Relaxed structures from a DFT study of one Mg atom on free-standing graphene with a six-atom hole (one ring) whose 6 rim atoms each carry one H

They can include metastable forms and reference structures, such as a clean host or a free molecule. Learned potentials proposed many of the starting structures, and made any amorphous part.

A slab (C66H6Mg), relaxed in r2SCAN+rVV10:
73
Lattice="14.7285 0 0 -7.3642 12.7552 0 0 0 14" pbc="T T F"
H 13.159 0.91 5.547
H 5.793 11.847 5.499
C 11.044 0.723 5.607
C 12.227 1.447 5.598
C 12.263 2.833 5.649
C 3.678 9.21 5.64
C 6.149 9.202 5.613
C 4.898 9.924 5.596
C 7.367 9.864 5.609
H 7.368 10.939 5.566
C 2.452 11.335 5.638
C 4.862 11.309 5.557
C 3.679 12.034 5.592
C 3.689 0.723 5.741
C 6.145 0.709 5.718
C 8.589 0.709 5.675
C 4.918 1.422 5.735
C 7.367 1.416 5.704
C 9.816 1.422 5.655
H 0.003 1.816 5.692
C 2.471 2.833 5.741
C 4.914 2.837 5.734
C 7.367 2.839 5.709
C 9.82 2.836 5.677
C 0.003 2.892 5.698
C 3.692 3.547 5.735
C 6.145 3.547 5.722
C 8.59 3.547 5.699
C 11.043 3.547 5.676
C -1.215 3.555 5.678
C 1.221 3.554 5.723
C -1.224 4.968 5.695
C 1.229 4.968 5.718
C 3.687 4.966 5.72
C 6.143 4.959 5.711
C 8.591 4.959 5.702
C 11.047 4.966 5.693
C -2.456 5.674 5.695
C 0.003 5.672 5.707
C 2.461 5.674 5.714
C 4.91 5.671 5.706
C 7.367 5.664 5.7
C 9.824 5.671 5.698
C -2.454 7.086 5.7
C 0.003 7.093 5.703
C 2.459 7.086 5.695
C 4.909 7.082 5.678
C 7.367 7.085 5.68
C 9.825 7.083 5.695
C -3.677 7.79 5.696
C -1.222 7.798 5.701
C 1.227 7.798 5.693
C 3.683 7.791 5.672
C 6.14 7.788 5.659
C 8.594 7.789 5.679
C -3.673 9.21 5.697
C -1.22 9.21 5.702
C 1.225 9.21 5.68
C 8.585 9.202 5.656
C -4.893 9.925 5.684
C -2.45 9.921 5.707
C 0.003 9.918 5.692
C 2.455 9.92 5.651
C -4.858 11.31 5.705
C -2.446 11.335 5.717
C 0.003 11.341 5.692
H -5.79 11.848 5.704
C -3.675 12.034 5.725
C -1.219 12.048 5.712
C 1.224 12.048 5.669
H 1.575 0.909 5.761
C 2.507 1.447 5.751
Mg 7.099 12.695 8.501

A slab (C66H6Mg), relaxed in r2SCAN+rVV10:
73
Lattice="14.7285 0 0 -7.3642 12.7552 0 0 0 14" pbc="T T F"
H 1.567 0.915 5.495
H -5.799 11.849 5.528
C 3.68 0.726 5.595
C 4.908 1.426 5.646
C 2.498 1.452 5.563
H -0.009 1.821 5.607
C 2.461 2.837 5.61
C -0.008 2.896 5.643
C 1.21 3.559 5.636
C -4.868 11.313 5.594
C -3.684 12.038 5.607
C 6.135 0.712 5.68
C 8.578 0.713 5.731
C 7.357 1.42 5.706
C 9.806 1.426 5.741
C 4.904 2.84 5.662
C 7.357 2.843 5.705
C 9.81 2.84 5.729
C 12.253 2.836 5.722
C -1.225 3.558 5.691
C 3.681 3.551 5.654
C 6.134 3.55 5.692
C 8.579 3.551 5.718
C 11.032 3.55 5.723
C -1.234 4.972 5.705
C 1.219 4.972 5.679
C 3.677 4.97 5.687
C 6.133 4.963 5.705
C 8.581 4.963 5.714
C 11.037 4.97 5.716
C -2.466 5.678 5.716
C -0.007 5.676 5.701
C 2.451 5.678 5.694
C 4.9 5.675 5.707
C 7.357 5.668 5.714
C 9.813 5.675 5.714
C -2.464 7.09 5.714
C -0.008 7.096 5.718
C 2.449 7.09 5.722
C 4.899 7.086 5.727
C 7.357 7.089 5.716
C 9.815 7.086 5.706
C -3.688 7.794 5.705
C -1.232 7.802 5.718
C 1.216 7.801 5.727
C 3.672 7.794 5.735
C 6.13 7.792 5.728
C 8.583 7.793 5.703
C -3.683 9.214 5.684
C -1.23 9.214 5.712
C 1.215 9.214 5.739
C 6.139 9.207 5.735
C 8.575 9.206 5.683
C -4.904 9.928 5.651
C -2.461 9.925 5.686
C -0.008 9.922 5.725
C 7.357 9.869 5.707
H 7.357 10.945 5.702
C -2.457 11.339 5.662
C -0.008 11.345 5.719
C -1.229 12.052 5.687
C 1.214 12.052 5.738
C 11.035 0.727 5.76
H 13.15 0.913 5.771
C 12.217 1.45 5.752
C 3.668 9.214 5.753
C 2.445 9.924 5.753
C 4.888 9.928 5.758
C 2.441 11.338 5.758
C 4.852 11.314 5.775
H 5.784 11.852 5.786
C 3.67 12.038 5.77
Mg 0.475 0.071 8.505

A slab (C66H6Mg), relaxed in r2SCAN+rVV10:
73
Lattice="14.7285 0 0 -7.3642 12.7552 0 0 0 14" pbc="T T F"
H 13.155 0.908 5.538
H 7.363 10.939 5.549
H 5.79 11.847 5.537
C 3.686 0.722 5.646
C 8.585 0.708 5.646
C 11.041 0.722 5.595
H 1.571 0.908 5.611
C 2.503 1.446 5.631
C 9.812 1.421 5.629
C 12.223 1.446 5.574
H -0.001 1.816 5.571
C 2.468 2.832 5.635
C 9.816 2.835 5.639
C 12.259 2.832 5.601
C -0.001 2.892 5.599
C 11.039 3.546 5.63
C -1.219 3.554 5.608
C 1.217 3.554 5.624
C -1.228 4.967 5.634
C 1.226 4.968 5.643
C 11.043 4.966 5.644
C -2.459 5.674 5.645
C -0.001 5.671 5.645
C 2.456 7.085 5.65
C 4.905 7.082 5.641
C 7.363 7.084 5.64
C 9.822 7.082 5.648
C 3.679 7.79 5.639
C 6.136 7.788 5.628
C 8.59 7.788 5.636
C -3.677 9.209 5.647
C 3.674 9.209 5.622
C 6.145 9.201 5.596
C 8.581 9.201 5.613
C -4.897 9.924 5.625
C 2.452 9.92 5.633
C 4.894 9.923 5.592
C 7.363 9.863 5.583
C -4.861 11.31 5.623
C 2.448 11.334 5.625
C 4.858 11.309 5.57
H -5.793 11.848 5.602
C -3.679 12.033 5.643
C 1.221 12.048 5.645
C 3.676 12.033 5.592
C 6.142 0.708 5.665
C 4.914 1.421 5.661
C 7.363 1.415 5.661
C 4.91 2.836 5.663
C 7.363 2.838 5.663
C 3.688 3.546 5.654
C 6.141 3.546 5.665
C 8.586 3.546 5.656
C 3.683 4.966 5.654
C 6.139 4.959 5.66
C 8.587 4.958 5.656
C 2.457 5.674 5.651
C 4.907 5.67 5.654
C 7.363 5.663 5.655
C 9.82 5.67 5.652
C -2.458 7.085 5.654
C -0.001 7.092 5.655
C -3.681 7.79 5.651
C -1.225 7.797 5.658
C 1.223 7.797 5.653
C -1.223 9.209 5.661
C 1.221 9.209 5.651
C -2.454 9.92 5.657
C -0.001 9.917 5.659
C -2.45 11.334 5.658
C -0.001 11.34 5.658
C -1.223 12.047 5.663
Mg 14.711 0.001 8.463

A slab (C66H6Mg), relaxed in r2SCAN+rVV10:
73
Lattice="14.7285 0 0 -7.3642 12.7552 0 0 0 14" pbc="T T F"
H 13.165 0.911 5.535
H 5.799 11.847 5.509
C 11.05 0.724 5.6
C 9.822 1.423 5.645
C 12.233 1.448 5.585
H 0.009 1.817 5.648
C 12.269 2.834 5.628
C 3.684 9.211 5.647
C 6.155 9.203 5.627
C 4.904 9.925 5.608
C 7.373 9.865 5.63
H 7.374 10.941 5.598
C 2.458 11.336 5.641
C 4.868 11.31 5.568
C 3.686 12.035 5.595
C 3.696 0.724 5.724
C 6.152 0.71 5.706
C 8.595 0.71 5.667
H 1.581 0.91 5.734
C 2.513 1.448 5.725
C 4.924 1.423 5.717
C 7.373 1.417 5.691
C 2.478 2.833 5.711
C 4.921 2.837 5.712
C 7.373 2.84 5.693
C 9.826 2.837 5.662
C 0.009 2.893 5.663
C 3.698 3.548 5.71
C 6.151 3.548 5.703
C 8.596 3.548 5.683
C 11.049 3.548 5.658
C -1.209 3.556 5.652
C 1.227 3.555 5.692
C -1.218 4.969 5.676
C 1.236 4.969 5.695
C 3.693 4.967 5.701
C 6.149 4.96 5.695
C 8.597 4.96 5.688
C 11.053 4.967 5.678
C -2.449 5.675 5.682
C 0.009 5.673 5.69
C 2.467 5.675 5.698
C 4.917 5.672 5.692
C 7.373 5.665 5.689
C 9.83 5.672 5.687
C -2.448 7.087 5.693
C 0.009 7.094 5.694
C 2.466 7.087 5.687
C 4.915 7.083 5.674
C 7.373 7.086 5.678
C 9.832 7.084 5.691
C -3.671 7.791 5.694
C -1.215 7.799 5.696
C 1.233 7.799 5.689
C 3.689 7.791 5.671
C 6.146 7.789 5.661
C 8.6 7.79 5.681
C -3.667 9.211 5.699
C -1.213 9.211 5.7
C 1.232 9.211 5.68
C 8.591 9.203 5.668
C -4.887 9.926 5.692
C -2.444 9.922 5.706
C 0.009 9.919 5.691
C 2.462 9.921 5.655
C -4.851 11.311 5.708
C -2.44 11.336 5.713
C 0.009 11.342 5.689
H -5.784 11.849 5.711
C -3.669 12.035 5.719
C -1.213 12.049 5.705
C 1.231 12.049 5.666
Mg 7.025 12.661 8.491

A slab (C66H6), relaxed in r2SCAN+rVV10:
72
Lattice="14.7285 0 0 -7.3642 12.7552 0 0 0 14" pbc="T T F"
H 1.577 0.909 6.941
C 3.69 0.723 6.972
C 6.145 0.709 6.996
C 8.589 0.709 7.013
C 11.045 0.723 7.028
H 13.158 0.909 7.032
C 2.508 1.448 6.96
C 4.918 1.422 6.987
C 7.367 1.416 7.005
C 9.816 1.422 7.018
C 12.226 1.447 7.025
H 0.003 1.818 6.978
C 2.472 2.832 6.974
C 4.914 2.837 6.991
C 7.367 2.839 7.005
C 9.82 2.836 7.013
C 12.262 2.832 7.012
C 0.003 2.894 6.985
C 3.692 3.547 6.988
C 6.145 3.547 7.001
C 8.589 3.547 7.009
C 11.042 3.547 7.011
C -1.215 3.555 7
C 1.22 3.555 6.981
C -1.224 4.969 7.001
C 1.229 4.969 6.992
C 3.687 4.966 6.997
C 6.143 4.959 7.005
C 8.591 4.959 7.008
C 11.047 4.966 7.007
C -2.456 5.674 7.005
C 0.003 5.672 6.998
C 2.461 5.674 6.997
C 4.91 5.671 7.005
C 7.367 5.664 7.009
C 9.823 5.671 7.007
C -2.454 7.086 7.004
C 0.003 7.093 7.002
C 2.459 7.086 7.005
C 4.909 7.082 7.013
C 7.367 7.085 7.012
C 9.825 7.082 7.006
C -3.677 7.79 7.003
C -1.222 7.798 7.002
C 1.227 7.798 7.005
C 3.682 7.79 7.013
C 6.14 7.788 7.017
C 8.594 7.788 7.008
C -3.673 9.21 6.998
C -1.22 9.21 7.001
C 1.225 9.21 7.009
C 3.678 9.21 7.021
C 6.149 9.202 7.025
C 8.585 9.202 7.007
C -4.893 9.925 6.995
C -2.45 9.921 6.996
C 0.002 9.918 7.005
C 2.455 9.92 7.018
C 4.898 9.924 7.032
C 7.367 9.863 7.02
H 7.367 10.939 7.025
C -4.857 11.31 6.979
C -2.446 11.334 6.99
C 0.003 11.341 7.005
C 2.451 11.334 7.021
C 4.861 11.309 7.043
H -5.789 11.847 6.97
C -3.675 12.034 6.978
C -1.219 12.048 6.996
C 1.224 12.048 7.013
C 3.68 12.034 7.033
H 5.793 11.847 7.059
